Relaxed crystal structures

K2PbF6 (P-3m1), relaxed in r2SCAN0:
{"group": "P-3m1", "cell": {"a": 5.989, "c": 4.555}, "sites": [["K", "2d", "1/3", "2/3", 0.2957], ["Pb", "1a", 0, 0, 0], ["F", "6i", 0.1674, 0.8326, 0.7618]]}

Cs2HfF6 (P-3m1), relaxed in r2SCAN0:
{"group": "P-3m1", "cell": {"a": 6.373, "c": 4.978}, "sites": [["Cs", "2d", "1/3", "2/3", 0.306], ["Hf", "1a", 0, 0, 0], ["F", "6i", 0.151, 0.849, 0.7788]]}

Rb2PtF6 (P-3m1), relaxed in r2SCAN0:
{"group": "P-3m1", "cell": {"a": 5.929, "c": 4.751}, "sites": [["Rb", "2d", "1/3", "2/3", 0.291], ["Pt", "1a", 0, 0, 0], ["F", "6i", 0.1573, 0.8427, 0.7792]]}

Na2HfF6 (P-3m1), relaxed in r2SCAN0:
{"group": "P-3m1", "cell": {"a": 5.696, "c": 4.585}, "sites": [["Na", "2d", "1/3", "2/3", 0.4247], ["Hf", "1a", 0, 0, 0], ["F", "6i", 0.1661, 0.8339, 0.7539]]}

Ba2MgF6 (P-3m1), relaxed in r2SCAN0:
{"group": "P-3m1", "cell": {"a": 5.716, "c": 4.477}, "sites": [["Ba", "2d", "1/3", "2/3", 0.2716], ["Mg", "1a", 0, 0, 0], ["F", "6i", 0.1694, 0.8306, 0.7693]]}

Sr2MgF6 (P-3m1), relaxed in r2SCAN0:
{"group": "P-3m1", "cell": {"a": 5.548, "c": 4.159}, "sites": [["Sr", "2d", "1/3", "2/3", 0.269], ["Mg", "1a", 0, 0, 0], ["F", "6i", 0.1746, 0.8254, 0.7614]]}

SrF2 (Fm-3m), relaxed in r2SCAN0:
{"group": "Fm-3m", "cell": {"a": 5.768}, "sites": [["Sr", "4a", 0, 0, 0], ["F", "8c", 0.25, 0.25, 0.25]]}

Cs2PbF6 (P-3m1), relaxed in r2SCAN0:
{"group": "P-3m1", "cell": {"a": 6.406, "c": 4.979}, "sites": [["Cs", "2d", "1/3", "2/3", 0.2989], ["Pb", "1a", 0, 0, 0], ["F", "6i", 0.1553, 0.8447, 0.7757]]}

Rb2PbF6 (P-3m1), relaxed in r2SCAN0:
{"group": "P-3m1", "cell": {"a": 6.142, "c": 4.745}, "sites": [["Rb", "2d", "1/3", "2/3", 0.2969], ["Pb", "1a", 0, 0, 0], ["F", "6i", 0.1625, 0.8375, 0.7676]]}

Ba2HgF6 (P-3m1), relaxed in r2SCAN0:
{"group": "P-3m1", "cell": {"a": 6.287, "c": 4.271}, "sites": [["Ba", "2d", "1/3", "2/3", 0.2631], ["Hg", "1a", 0, 0, 0], ["F", "6i", 0.1855, 0.8145, 0.7577]]}
